Relaxed surfaces of ZrTi2O6 (C2/m)

Miller indices refer to the conventional cell with roughly a = 9.7 Å, b = 3.6 Å, c = 6.5 Å, beta = 116.5°. A slab's termination, or an adsorbate's site, needn't be the most stable one. Unless it was free, the lattice is the bulk crystal's, which may come from another functional.

A (001) slab (18 O, 6 Ti and 3 Zr atoms), relaxed in r2SCAN with the first 13 atoms held:
27
Lattice="3.648 0 0 -1.824 4.916 0 0 0 31.1596" pbc="T T F"
Ti 0 2.982 11.976
O 1.824 3.502 12.077
O 0 4.667 13.291
Ti 0 0.27 13.392
O 0 2.062 13.862
O 1.824 4.356 15.059
Zr 0 3.252 15.58
O 1.824 2.149 16.101
O 0 4.442 17.298
Ti 1.824 1.319 17.767
O 0 1.838 17.868
O 1.824 3.003 19.082
Ti 0 3.522 19.183
O 0 1.835 7.042
Ti 1.824 2.092 7.577
O 1.824 3.787 8.111
O 1.824 1.106 9.102
Zr 1.824 4.848 9.778
O 0 3.864 10.327
O 0 1.212 11.495
O 1.824 0.377 19.665
O 0 2.641 20.832
Zr 1.824 1.656 21.381
O 0 0.482 22.057
O 1.824 2.718 23.048
Ti 1.824 4.413 23.582
O 0 4.67 24.117

A (10-1) slab (24 O, 8 Ti and 4 Zr atoms), relaxed in r2SCAN with the first 16 atoms held:
36
Lattice="3.648 0 0 0 8.7652 0 0 0 27.0883" pbc="T T F"
O 0 2.574 11.137
Ti 1.824 2.897 11.556
O 1.824 7.592 11.582
Zr 0 0 11.92
O 1.824 1.173 12.258
Ti 1.824 5.868 12.285
O 0 6.191 12.704
O 1.824 3.932 13.092
O 0 8.523 13.996
O 1.824 6.264 14.384
O 0 2.517 14.83
Ti 0 6.587 14.803
Zr 1.824 3.69 15.168
Ti 0 0.793 15.533
O 0 4.863 15.506
O 1.824 1.116 15.952
O 0 1.028 7.549
O 1.824 7.405 7.888
O 0 4.023 8.225
Ti 0 8.09 8.321
Zr 1.824 5.347 8.805
Ti 0 2.254 8.906
O 0 6.301 9.192
O 1.824 2.463 9.435
O 0 0.219 9.874
O 1.824 4.846 10.736
O 0 7.61 16.352
O 1.824 3.471 17.215
O 0 1.227 17.653
O 1.824 6.155 17.896
Ti 1.824 1.436 18.182
Zr 0 7.108 18.284
Ti 1.824 4.366 18.768
O 1.824 8.433 18.863
O 0 5.051 19.2
O 1.824 2.662 19.539
